Relaxed surfaces of CTi2S2 (P-3m1)

Miller indices refer to the conventional cell with roughly a = 3.2 Å, c = 8.6 Å. A slab's termination, or an adsorbate's site, needn't be the most stable one. Unless it was free, the lattice is the bulk crystal's, which may come from another functional.

A (0001) slab (1 C, 2 S and 2 Ti atoms), relaxed in RPBE:
5
Lattice="3.2121 0 0 -1.606 2.7817 0 0 0 20.2084" pbc="T T F"
S 0 1.854 7.326
Ti 1.606 0.927 8.877
C 0 0 10.104
Ti 0 1.854 11.332
S 1.606 0.927 12.883

A (0001) slab with H added as an adsorbate (4 C, 1 H, 8 S and 8 Ti atoms), relaxed in RPBE with the first 12 atoms held:
21
Lattice="6.4242 0 0 -3.2121 5.5635 0 0 0 20.2084" pbc="T T F"
S 0 1.854 6.076
S 3.212 1.854 6.076
S -1.606 4.636 6.076
S 1.606 4.636 6.076
Ti 1.606 0.927 7.627
Ti 4.818 0.927 7.627
Ti 0 3.709 7.627
Ti 3.212 3.709 7.627
C 0 0 8.854
C 3.212 0 8.854
C -1.606 2.782 8.854
C 1.606 2.782 8.854
Ti -0.046 1.881 10.048
Ti 3.259 1.881 10.048
Ti -1.606 4.583 10.048
Ti 1.606 4.636 10.055
S 1.606 0.927 11.55
S 4.819 0.929 11.619
S -0.001 3.708 11.619
S 3.214 3.708 11.619
H 1.606 0.927 12.902

A (0001) slab with H added as an adsorbate (4 C, 1 H, 8 S and 8 Ti atoms), relaxed in RPBE with the first 12 atoms held:
21
Lattice="6.4242 0 0 -3.2121 5.5635 0 0 0 20.2084" pbc="T T F"
S 0 1.854 6.076
S 3.212 1.854 6.076
S -1.606 4.636 6.076
S 1.606 4.636 6.076
Ti 1.606 0.927 7.627
Ti 4.818 0.927 7.627
Ti 0 3.709 7.627
Ti 3.212 3.709 7.627
C 0 0 8.854
C 3.212 0 8.854
C -1.606 2.782 8.854
C 1.606 2.782 8.854
Ti -0.001 1.826 10.031
Ti -1.638 4.635 10.05
Ti 3.212 1.853 10.059
Ti 1.637 4.638 10.05
S 1.603 0.919 11.613
S 4.825 0.926 11.609
S 3.211 3.707 11.616
S 0.003 3.886 11.774
H 0.066 2.526 12.066
